Relaxed structures from a DFT study of the Σ17 (530)[001] symmetric tilt grain boundary in CsCl-type RhAl

They can include metastable forms and reference structures, such as a clean host or a free molecule. Learned potentials proposed many of the starting structures, and made any amorphous part.

One form of the boundary (56 Al and 56 Rh atoms), relaxed in r2SCAN:
112
Lattice="2.9785 0 0 0 17.3677 0 0 0 29.5172" pbc="T T T"
Al 1.489 6.716 0.206
Rh 0 15.435 0.238
Al 1.489 0.096 0.768
Rh 0 8.761 0.77
Rh 0 2.125 1.293
Al 1.489 10.821 1.312
Al 1.489 4.162 1.782
Rh 0 12.875 1.793
Rh 0 6.216 2.249
Al 1.489 14.943 2.27
Al 1.489 8.264 2.804
Rh 0 16.988 2.82
Rh 0 10.306 3.308
Al 1.489 1.626 3.433
Rh 0 3.671 3.82
Al 1.489 12.365 3.859
Al 1.489 5.737 4.274
Rh 0 14.443 4.262
Rh 0 7.807 4.836
Al 1.489 16.5 4.915
Al 1.489 9.83 5.417
Rh 0 1.154 5.469
Rh 0 11.785 5.844
Al 1.489 3.126 5.945
Rh 0 5.295 6.269
Al 1.489 13.975 6.278
Rh 0 15.969 6.824
Al 1.489 7.479 6.907
Rh 0 2.641 8.12
Al 1.489 4.725 8.144
Al 1.489 11.241 8.099
Rh 0 13.342 8.127
Al 1.489 0.356 8.234
Rh 0 9.046 8.677
Rh 0 15.843 9.492
Al 1.489 7.146 9.56
Al 1.489 13.832 10.002
Rh 0 5.076 10.077
Al 1.489 2.949 10.309
Rh 0 11.655 10.381
Rh 0 0.998 10.795
Al 1.489 9.65 10.769
Al 1.489 16.328 11.39
Rh 0 7.613 11.531
Rh 0 14.246 12.014
Al 1.489 5.546 12.062
Al 1.489 12.175 12.404
Rh 0 3.48 12.484
Al 1.489 1.445 12.86
Rh 0 10.139 12.938
Al 1.489 8.115 13.518
Rh 0 16.798 13.463
Al 1.489 14.752 14.016
Rh 0 6.044 14.056
Al 1.489 3.974 14.512
Rh 0 12.692 14.488
Rh 0 1.932 14.996
Al 1.489 10.652 14.965
Rh 0 8.607 15.528
Al 1.489 17.272 15.527
Al 1.489 6.547 16.071
Rh 0 15.243 16.051
Al 1.489 13.206 16.541
Rh 0 4.493 16.552
Al 1.489 2.425 17.029
Rh 0 11.152 17.007
Rh 0 0.38 17.579
Al 1.489 9.104 17.563
Rh 0 7.061 18.066
Al 1.489 15.742 18.192
Al 1.489 5.003 18.618
Rh 0 13.696 18.579
Rh 0 2.925 19.02
Al 1.489 11.631 19.032
Rh 0 9.561 19.594
Al 1.489 0.868 19.674
Al 1.489 7.537 20.176
Rh 0 16.214 20.228
Rh 0 5.583 20.602
Al 1.489 14.241 20.703
Al 1.489 3.392 21.036
Rh 0 12.073 21.028
Rh 0 1.398 21.582
Al 1.489 9.889 21.666
Rh 0 4.026 22.885
Al 1.489 6.127 22.857
Al 1.489 12.643 22.903
Rh 0 14.727 22.879
Al 1.489 17.012 22.992
Rh 0 8.322 23.435
Rh 0 1.524 24.25
Al 1.489 10.222 24.319
Al 1.489 3.535 24.76
Rh 0 12.292 24.836
Rh 0 5.712 25.139
Al 1.489 14.419 25.068
Al 1.489 7.717 25.528
Rh 0 16.37 25.554
Al 1.489 1.04 26.148
Rh 0 9.755 26.289
Rh 0 3.122 26.773
Al 1.489 11.821 26.82
Al 1.489 5.193 27.163
Rh 0 13.888 27.242
Al 1.489 15.923 27.618
Rh 0 7.228 27.697
Rh 0 0.569 28.222
Al 1.489 9.253 28.277
Al 1.489 2.616 28.774
Rh 0 11.324 28.814
Rh 0 4.676 29.247
Al 1.489 13.393 29.27

One form of the boundary (56 Al and 56 Rh atoms), relaxed in r2SCAN:
112
Lattice="2.9785 0 0 0 17.3677 0 0 0 29.4106" pbc="T T T"
Rh 0 11.402 0.231
Al 1.489 2.715 0.346
Al 1.489 13.479 0.688
Rh 0 4.761 0.88
Rh 0 15.511 1.199
Al 1.489 6.768 1.414
Al 1.489 0.182 1.785
Rh 0 8.83 1.809
Al 1.489 10.911 2.223
Rh 0 2.216 2.364
Rh 0 12.967 2.716
Al 1.489 4.259 2.963
Al 1.489 15.023 3.233
Rh 0 6.281 3.489
Rh 0 17.045 3.8
Al 1.489 8.315 3.872
Rh 0 10.428 4.198
Al 1.489 1.706 4.442
Al 1.489 12.487 4.768
Rh 0 3.787 5.021
Rh 0 14.509 5.225
Al 1.489 5.807 5.907
Rh 0 7.994 5.939
Al 1.489 16.488 5.894
Al 1.489 10.076 6.152
Rh 0 1.082 6.416
Rh 0 11.93 6.747
Al 1.489 2.94 6.948
Al 1.489 14.016 7.289
Rh 0 15.965 7.836
Al 1.489 8.343 8.034
Rh 0 6.381 8.318
Al 1.489 4.522 8.994
Rh 0 2.449 9.1
Al 1.489 11.201 9.08
Rh 0 13.267 9.132
Al 1.489 0.216 9.378
Rh 0 9.123 9.924
Al 1.489 7.036 10.394
Rh 0 15.706 10.518
Rh 0 4.968 10.93
Al 1.489 13.703 11.037
Al 1.489 2.831 11.239
Rh 0 11.604 11.463
Rh 0 0.877 11.778
Al 1.489 9.606 11.953
Al 1.489 16.211 12.404
Rh 0 7.525 12.453
Al 1.489 5.469 12.927
Rh 0 14.149 13.06
Rh 0 3.408 13.36
Al 1.489 12.104 13.488
Al 1.489 1.354 13.817
Rh 0 10.077 14.026
Al 1.489 8.043 14.476
Rh 0 16.703 14.451
Rh 0 5.965 14.936
Al 1.489 14.653 15.052
Al 1.489 3.889 15.393
Rh 0 12.607 15.586
Rh 0 1.856 15.905
Al 1.489 10.599 16.12
Rh 0 8.538 16.514
Al 1.489 17.186 16.491
Al 1.489 6.456 16.928
Rh 0 15.151 17.07
Rh 0 4.401 17.421
Al 1.489 13.108 17.668
Al 1.489 2.345 17.939
Rh 0 11.087 18.194
Rh 0 0.322 18.505
Al 1.489 9.052 18.577
Rh 0 6.94 18.903
Al 1.489 15.662 19.147
Al 1.489 4.881 19.473
Rh 0 13.581 19.727
Rh 0 2.859 19.93
Al 1.489 0.88 20.599
Rh 0 9.373 20.644
Al 1.489 11.56 20.613
Al 1.489 7.292 20.858
Rh 0 16.286 21.121
Rh 0 5.437 21.452
Al 1.489 14.427 21.653
Al 1.489 3.352 21.994
Rh 0 1.402 22.542
Al 1.489 9.024 22.739
Rh 0 10.987 23.023
Al 1.489 12.846 23.699
Rh 0 4.101 23.837
Al 1.489 6.166 23.785
Rh 0 14.919 23.805
Al 1.489 17.151 24.084
Rh 0 8.244 24.63
Al 1.489 10.332 25.099
Rh 0 1.662 25.224
Rh 0 12.4 25.635
Al 1.489 3.665 25.742
Al 1.489 14.537 25.945
Rh 0 5.763 26.168
Rh 0 16.491 26.483
Al 1.489 7.762 26.658
Al 1.489 1.157 27.11
Rh 0 9.843 27.159
Al 1.489 11.899 27.633
Rh 0 3.219 27.765
Rh 0 13.959 28.066
Al 1.489 5.264 28.194
Al 1.489 16.013 28.522
Rh 0 7.291 28.731
Rh 0 0.665 29.157
Al 1.489 9.325 29.182

One form of the boundary (110 Al and 110 Rh atoms), relaxed in r2SCAN:
220
Lattice="5.9571 0 0 0 17.3677 0 0 0 29.0499" pbc="T T T"
Rh 0.003 6.246 0.099
Rh 2.982 6.247 0.102
Al 1.493 8.291 0.603
Al 4.472 8.291 0.603
Rh 0.006 16.969 0.561
Rh 2.985 16.964 0.564
Rh 0.004 10.319 1.049
Rh 2.982 10.324 1.061
Al 1.494 1.635 1.181
Al 4.472 1.636 1.175
Al 1.492 12.357 1.519
Al 4.474 12.357 1.519
Rh 0.003 3.686 1.639
Rh 2.982 3.687 1.639
Rh 0.006 14.42 1.96
Rh 2.985 14.42 1.959
Al 1.492 5.745 2.128
Al 4.472 5.745 2.128
Al 1.487 16.491 2.602
Al 4.487 16.492 2.6
Rh 0.003 7.797 2.662
Rh 2.982 7.797 2.666
Rh 2.984 1.15 3.198
Rh 0.002 1.151 3.208
Al 1.491 9.839 3.173
Al 4.473 9.839 3.173
Rh 0.004 11.849 3.519
Rh 2.982 11.868 3.55
Al 1.491 3.147 3.73
Al 4.471 3.146 3.732
Al 1.514 13.978 3.943
Al 4.454 13.976 3.945
Rh 0.003 5.227 4.125
Rh 2.981 5.224 4.125
Rh 0.008 15.958 4.521
Rh 2.992 16.022 4.533
Al 1.489 7.329 4.76
Al 4.474 7.329 4.76
Rh 0.002 9.397 5.271
Rh 2.981 9.402 5.271
Al 1.449 0.54 5.485
Al 4.509 0.494 5.612
Al 1.498 11.435 5.728
Al 4.463 11.436 5.731
Rh 2.98 2.668 5.814
Rh 5.955 2.684 5.819
Rh 0.004 13.44 5.79
Rh 2.98 13.517 5.89
Al 1.495 4.824 6.136
Al 4.467 4.826 6.136
Rh 0.004 6.719 6.683
Rh 2.981 6.73 6.674
Al 2.817 15.827 6.918
Rh 0.062 15.73 7.186
Al 1.499 9.106 7.508
Al 4.456 9.101 7.504
Al 1.413 13.495 7.75
Al 4.539 13.535 7.74
Al 1.508 2.799 7.91
Al 4.44 2.802 7.911
Rh 5.955 11.288 7.888
Rh 2.979 11.364 7.904
Rh 2.974 0.733 8.283
Rh 5.95 0.896 8.375
Al 1.484 5.688 9.078
Al 4.467 5.688 9.079
Rh 2.976 7.754 9.093
Rh 5.954 7.769 9.091
Al 1.432 16.241 9.125
Al 4.507 16.228 9.059
Rh 2.976 14.196 9.597
Rh 5.955 14.184 9.674
Rh 2.974 3.555 9.859
Rh 5.952 3.566 9.851
Al 1.484 12.029 9.996
Al 4.468 12.032 9.988
Al 1.488 1.478 10.378
Al 4.458 1.475 10.373
Rh 2.976 10.141 10.601
Rh 5.953 10.137 10.606
Al 1.488 8.114 11.03
Al 4.463 8.113 11.031
Rh 2.978 16.79 11.035
Rh 5.944 16.812 11.081
Rh 2.974 6.034 11.45
Rh 5.953 6.034 11.442
Al 1.495 14.719 11.627
Al 4.454 14.718 11.623
Al 1.482 4.022 11.908
Al 4.466 4.022 11.908
Rh 2.975 12.682 12.107
Rh 5.953 12.683 12.113
Rh 2.974 1.957 12.469
Rh 5.952 1.967 12.479
Al 1.486 10.621 12.545
Al 4.464 10.621 12.545
Rh 2.975 8.576 13.097
Rh 5.953 8.575 13.092
Al 1.49 17.288 13.067
Al 4.456 17.289 13.073
Al 1.484 6.532 13.488
Al 4.465 6.532 13.488
Rh 2.975 15.241 13.63
Rh 5.952 15.241 13.634
Rh 2.974 4.501 13.989
Rh 5.952 4.502 13.992
Al 1.486 13.176 14.126
Al 4.464 13.177 14.127
Al 1.483 2.452 14.486
Al 4.463 2.452 14.487
Rh 2.975 11.121 14.626
Rh 5.954 11.121 14.624
Rh 2.972 0.403 15.089
Rh 5.951 0.399 15.086
Al 1.485 9.076 15.128
Al 4.465 9.077 15.128
Rh 2.975 7.044 15.586
Rh 5.953 7.049 15.574
Al 1.485 15.732 15.7
Al 4.463 15.733 15.706
Al 1.483 5.011 16.044
Al 4.465 5.011 16.044
Rh 2.975 13.681 16.164
Rh 5.954 13.682 16.164
Rh 2.972 2.948 16.484
Rh 5.951 2.947 16.484
Al 1.485 11.623 16.653
Al 4.465 11.622 16.653
Al 1.47 0.876 17.125
Al 4.47 0.877 17.127
Rh 2.975 9.57 17.191
Rh 5.954 9.571 17.187
Al 1.484 7.529 17.698
Al 4.466 7.529 17.698
Rh 2.973 16.218 17.723
Rh 5.955 16.217 17.733
Rh 5.953 5.518 18.044
Rh 2.975 5.5 18.075
Al 1.486 14.222 18.257
Al 4.466 14.22 18.255
Al 1.503 3.392 18.47
Al 4.443 3.39 18.468
Rh 2.976 12.143 18.65
Rh 5.954 12.14 18.65
Rh 5.949 1.409 19.046
Rh 2.965 1.346 19.058
Al 1.483 10.038 19.285
Al 4.468 10.038 19.285
Rh 2.976 7.965 19.796
Rh 5.955 7.971 19.796
Al 4.508 16.827 20.01
Al 1.448 16.874 20.137
Rh 5.953 3.928 20.315
Al 1.494 5.932 20.256
Al 4.459 5.933 20.253
Rh 0.003 14.684 20.344
Rh 2.977 14.7 20.339
Rh 2.977 3.85 20.415
Al 1.49 12.541 20.661
Al 4.462 12.544 20.661
Rh 2.976 10.638 21.199
Rh 5.953 10.649 21.208
Al 3.14 1.541 21.443
Rh 5.896 1.638 21.711
Al 1.501 8.267 22.029
Al 4.458 8.262 22.033
Al 1.418 3.833 22.265
Al 4.544 3.873 22.275
Rh 2.978 6.004 22.429
Rh 0.003 6.08 22.413
Al 1.517 14.565 22.436
Al 4.449 14.568 22.435
Rh 2.983 16.634 22.807
Rh 0.008 16.472 22.9
Al 1.45 1.14 23.584
Rh 0.003 9.599 23.616
Rh 2.981 9.614 23.618
Al 1.49 11.68 23.604
Al 4.473 11.68 23.603
Al 4.525 1.127 23.65
Rh 2.981 3.171 24.122
Rh 0.002 3.184 24.199
Rh 0.005 13.802 24.376
Rh 2.983 13.813 24.384
Al 1.49 5.336 24.513
Al 4.473 5.339 24.52
Al 1.499 15.892 24.898
Al 4.469 15.89 24.903
Rh 0.004 7.231 25.131
Rh 2.981 7.227 25.126
Rh 0.013 0.556 25.606
Rh 2.979 0.577 25.56
Al 1.494 9.255 25.556
Al 4.469 9.254 25.555
Rh 0.004 11.334 25.967
Rh 2.983 11.334 25.975
Al 1.503 2.649 26.148
Al 4.462 2.649 26.152
Al 1.491 13.346 26.433
Al 4.475 13.346 26.433
Rh 0.004 4.685 26.638
Rh 2.982 4.686 26.632
Rh 0.006 15.401 27.004
Rh 2.983 15.41 26.993
Al 1.493 6.746 27.07
Al 4.471 6.747 27.07
Al 1.502 0.078 27.598
Al 4.467 0.079 27.592
Rh 0.004 8.792 27.617
Rh 2.982 8.792 27.622
Al 1.492 10.836 28.012
Al 4.473 10.836 28.013
Rh 0.005 2.127 28.159
Rh 2.982 2.126 28.155
Rh 0.005 12.866 28.516
Rh 2.983 12.867 28.514
Al 1.493 4.191 28.651
Al 4.471 4.191 28.651
Al 1.494 14.916 29.012
Al 4.474 14.916 29.011

One form of the boundary (56 Al and 56 Rh atoms), relaxed in r2SCAN:
112
Lattice="2.9785 0 0 0 17.3677 0 0 0 29.6987" pbc="T T T"
Rh 0 11.773 0.306
Al 1.489 3.051 0.376
Rh 0 5.124 0.778
Al 1.489 13.8 0.873
Al 1.489 7.171 1.336
Rh 0 15.832 1.39
Rh 0 9.228 1.792
Al 1.489 0.537 1.913
Al 1.489 11.246 2.332
Rh 0 2.557 2.384
Al 1.489 4.657 2.796
Rh 0 13.299 2.925
Rh 0 6.694 3.289
Al 1.489 15.366 3.482
Al 1.489 8.606 3.886
Rh 0 0.099 3.96
Rh 0 10.665 4.304
Al 1.489 2.224 4.7
Rh 0 4.295 4.707
Al 1.489 12.743 4.981
Rh 0 14.811 5.552
Al 1.489 16.811 5.92
Rh 0 8.044 5.97
Al 1.489 5.784 6.164
Al 1.489 10.178 6.299
Rh 0 12.071 6.853
Rh 0 3.387 7.115
Al 1.489 1.494 7.668
Al 1.489 14.467 7.804
Al 1.489 8.127 8.047
Rh 0 16.728 7.997
Rh 0 6.127 8.416
Al 1.489 4.059 8.986
Al 1.489 10.908 9.267
Rh 0 12.979 9.261
Rh 0 1.981 9.663
Rh 0 8.783 10.008
Al 1.489 17.289 10.082
Al 1.489 6.682 10.486
Rh 0 15.378 10.678
Rh 0 4.615 11.042
Al 1.489 13.341 11.172
Al 1.489 2.562 11.635
Rh 0 11.241 11.583
Al 1.489 9.221 12.054
Rh 0 0.544 12.175
Rh 0 7.148 12.577
Al 1.489 15.855 12.631
Al 1.489 5.116 13.094
Rh 0 13.808 13.19
Al 1.489 11.735 13.592
Rh 0 3.089 13.662
Rh 0 9.687 14.12
Al 1.489 1.03 14.192
Al 1.489 7.654 14.625
Rh 0 16.365 14.697
Rh 0 5.595 15.155
Al 1.489 14.317 15.225
Rh 0 12.244 15.627
Al 1.489 3.567 15.722
Rh 0 1.536 16.24
Al 1.489 10.196 16.186
Rh 0 8.14 16.642
Al 1.489 16.831 16.763
Al 1.489 6.122 17.182
Rh 0 14.811 17.233
Al 1.489 12.71 17.645
Rh 0 4.069 17.775
Rh 0 10.673 18.139
Al 1.489 2.002 18.331
Al 1.489 8.762 18.735
Rh 0 17.269 18.809
Rh 0 6.703 19.154
Al 1.489 15.144 19.55
Rh 0 13.073 19.556
Al 1.489 4.625 19.83
Rh 0 2.557 20.401
Al 1.489 0.557 20.77
Rh 0 9.324 20.82
Al 1.489 11.584 21.013
Al 1.489 7.19 21.149
Rh 0 5.297 21.702
Rh 0 13.981 21.964
Al 1.489 15.874 22.518
Al 1.489 2.9 22.653
Rh 0 0.64 22.847
Al 1.489 9.24 22.897
Rh 0 11.24 23.265
Al 1.489 13.309 23.836
Rh 0 4.389 24.11
Al 1.489 6.46 24.116
Rh 0 15.387 24.512
Al 1.489 0.078 24.931
Rh 0 8.585 24.857
Al 1.489 10.686 25.335
Rh 0 1.989 25.528
Rh 0 12.753 25.892
Al 1.489 4.027 26.021
Rh 0 6.127 26.433
Al 1.489 14.805 26.484
Al 1.489 8.147 26.903
Rh 0 16.824 27.025
Rh 0 10.22 27.426
Al 1.489 1.513 27.481
Al 1.489 12.251 27.944
Rh 0 3.56 28.039
Al 1.489 5.633 28.441
Rh 0 14.279 28.511
Rh 0 7.681 28.969
Al 1.489 16.338 29.041
Rh 0 1.003 29.546
Al 1.489 9.714 29.474

The cleaved cell (56 Al and 56 Rh atoms), relaxed in r2SCAN:
112
Lattice="2.9785 0 0 0 17.3677 0 0 0 42.5172" pbc="T T F"
Al 1.491 4.297 7.081
Rh 0.001 13.152 7.166
Al 1.491 11.199 7.465
Rh 0.001 2.442 7.62
Al 1.491 0.391 7.902
Rh 0.001 9.233 8.091
Al 1.491 7.222 8.382
Rh 0.001 15.843 8.579
Rh 0.001 5.162 8.942
Al 1.491 13.813 8.998
Al 1.491 3.018 9.545
Rh 0.001 11.752 9.611
Al 1.491 9.693 10.018
Rh 0.001 0.987 10.097
Al 1.491 16.299 10.525
Rh 0.001 7.618 10.561
Al 1.491 5.597 11.019
Rh 0.001 14.267 11.13
Rh 0.001 3.555 11.571
Al 1.491 12.236 11.585
Al 1.491 1.48 12.08
Rh 0.001 10.176 12.089
Al 1.491 8.125 12.567
Rh 0.001 16.811 12.623
Rh 0.001 6.077 13.099
Al 1.491 14.775 13.14
Al 1.491 4.039 13.613
Rh 0.001 12.723 13.647
Rh 0.001 1.986 14.131
Al 1.491 10.673 14.108
Rh 0.001 8.627 14.619
Al 1.491 17.298 14.665
Al 1.491 6.579 15.138
Rh 0.001 15.271 15.191
Rh 0.001 4.538 15.645
Al 1.491 13.238 15.688
Rh 0.001 11.172 16.14
Al 1.491 2.471 16.157
Rh 0.001 0.418 16.708
Al 1.491 9.12 16.669
Rh 0.001 7.087 17.157
Al 1.491 15.772 17.325
Al 1.491 5.041 17.722
Rh 0.001 13.724 17.717
Rh 0.001 2.968 18.132
Al 1.491 11.65 18.162
Rh 0.001 9.581 18.711
Al 1.491 0.902 18.794
Al 1.491 7.557 19.264
Rh 0.001 16.245 19.366
Rh 0.001 5.611 19.712
Al 1.491 14.263 19.835
Al 1.491 3.431 20.148
Rh 0.001 12.092 20.153
Rh 0.001 1.436 20.693
Al 1.491 9.893 20.788
Rh 0.001 4.046 22.001
Al 1.491 6.147 21.974
Al 1.491 12.645 22.025
Rh 0.001 14.732 22.001
Al 1.491 17.025 22.081
Rh 0.001 8.325 22.575
Rh 0.001 1.534 23.359
Al 1.491 10.224 23.442
Al 1.491 3.546 23.873
Rh 0.001 12.29 23.954
Al 1.491 14.418 24.185
Rh 0.001 5.72 24.264
Al 1.491 7.719 24.664
Rh 0.001 16.375 24.659
Al 1.491 1.045 25.252
Rh 0.001 9.753 25.416
Rh 0.001 3.133 25.886
Al 1.491 11.812 25.942
Al 1.491 5.203 26.286
Rh 0.001 13.876 26.348
Al 1.491 15.917 26.72
Rh 0.001 7.23 26.833
Rh 0.001 0.571 27.315
Al 1.491 9.247 27.414
Al 1.491 2.625 27.876
Rh 0.001 11.315 27.942
Rh 0.001 4.69 28.376
Al 1.491 13.385 28.384
Rh 0.001 15.418 28.836
Al 1.491 6.723 28.876
Al 1.491 0.082 29.365
Rh 0.001 8.757 29.428
Rh 0.001 2.125 29.89
Al 1.491 10.813 29.974
Al 1.491 4.175 30.418
Rh 0.001 12.871 30.426
Rh 0.001 6.243 30.939
Al 1.491 14.927 30.904
Rh 0.001 16.951 31.373
Al 1.491 8.277 31.506
Al 1.491 1.616 31.985
Rh 0.001 10.302 31.965
Rh 0.001 3.671 32.408
Al 1.491 12.385 32.492
Rh 0.001 14.443 32.893
Al 1.491 5.703 32.962
Al 1.491 16.498 33.506
Rh 0.001 7.845 33.58
Rh 0.001 1.158 33.928
Al 1.491 9.91 34.14
Rh 0.001 11.925 34.421
Al 1.491 3.074 34.602
Rh 0.001 5.122 34.887
Al 1.491 13.893 35.039
Rh 0.001 15.844 35.342
Al 1.491 6.973 35.436

The cleaved cell (56 Al and 56 Rh atoms), relaxed in r2SCAN:
112
Lattice="2.9785 0 0 0 17.3677 0 0 0 42.5172" pbc="T T F"
Rh 0.001 17.11 6.619
Al 1.491 15.159 6.945
Al 1.491 4.296 7.539
Rh 0.001 13.205 7.584
Al 1.491 11.152 7.862
Rh 0.001 2.443 8.028
Al 1.491 0.405 8.446
Rh 0.001 9.192 8.541
Al 1.491 7.183 8.837
Rh 0.001 15.745 9.086
Rh 0.001 5.108 9.404
Al 1.491 13.699 9.512
Al 1.491 2.969 9.984
Rh 0.001 11.685 10.072
Al 1.491 9.628 10.473
Rh 0.001 0.927 10.562
Rh 0.001 7.558 11.021
Al 1.491 16.257 11.057
Al 1.491 5.54 11.484
Rh 0.001 14.226 11.59
Rh 0.001 3.495 12.03
Al 1.491 12.17 12.053
Al 1.491 1.439 12.562
Rh 0.001 10.108 12.555
Al 1.491 8.066 13.033
Rh 0.001 16.766 13.116
Rh 0.001 6.02 13.564
Al 1.491 14.72 13.621
Al 1.491 3.987 14.081
Rh 0.001 12.672 14.103
Rh 0.001 1.937 14.606
Al 1.491 10.617 14.574
Rh 0.001 8.571 15.088
Al 1.491 17.252 15.158
Al 1.491 6.528 15.607
Rh 0.001 15.22 15.666
Rh 0.001 4.488 16.116
Al 1.491 13.187 16.157
Al 1.491 2.425 16.636
Rh 0.001 11.126 16.604
Al 1.491 9.073 17.136
Rh 0.001 0.372 17.185
Rh 0.001 7.039 17.625
Al 1.491 15.726 17.8
Al 1.491 4.994 18.194
Rh 0.001 13.675 18.185
Rh 0.001 2.922 18.611
Al 1.491 11.604 18.634
Rh 0.001 9.538 19.178
Al 1.491 0.859 19.275
Al 1.491 7.516 19.73
Rh 0.001 16.203 19.831
Rh 0.001 5.571 20.179
Al 1.491 14.225 20.304
Al 1.491 3.39 20.629
Rh 0.001 12.051 20.627
Rh 0.001 1.394 21.175
Al 1.491 9.853 21.262
Al 1.491 6.139 22.442
Rh 0.001 4.033 22.475
Al 1.491 12.633 22.497
Rh 0.001 14.719 22.473
Al 1.491 17.009 22.607
Rh 0.001 8.319 23.057
Rh 0.001 1.532 23.841
Al 1.491 10.223 23.915
Al 1.491 3.547 24.349
Rh 0.001 12.29 24.429
Rh 0.001 5.721 24.737
Al 1.491 14.415 24.663
Al 1.491 7.721 25.143
Rh 0.001 16.372 25.14
Al 1.491 1.044 25.732
Rh 0.001 9.755 25.887
Rh 0.001 3.138 26.359
Al 1.491 11.819 26.416
Al 1.491 5.21 26.758
Rh 0.001 13.882 26.83
Al 1.491 15.917 27.219
Rh 0.001 7.24 27.31
Rh 0.001 0.573 27.79
Al 1.491 9.259 27.887
Al 1.491 2.629 28.343
Rh 0.001 11.319 28.406
Rh 0.001 4.701 28.842
Al 1.491 13.395 28.872
Rh 0.001 15.42 29.338
Al 1.491 6.736 29.35
Al 1.491 0.08 29.848
Rh 0.001 8.779 29.908
Rh 0.001 2.138 30.349
Al 1.491 10.836 30.45
Al 1.491 4.187 30.88
Rh 0.001 12.866 30.894
Rh 0.001 6.258 31.406
Al 1.491 14.926 31.441
Rh 0.001 16.974 31.846
Al 1.491 8.294 31.977
Al 1.491 1.62 32.421
Rh 0.001 10.324 32.435
Rh 0.001 3.678 32.864
Al 1.491 12.467 33.009
Al 1.491 5.702 33.425
Rh 0.001 14.506 33.402
Rh 0.001 7.842 34.048
Al 1.491 16.452 34.049
Rh 0.001 1.128 34.345
Al 1.491 9.9 34.556
Rh 0.001 11.83 34.845
Al 1.491 3.049 35.056
Rh 0.001 5.104 35.35
Al 1.491 6.954 35.898
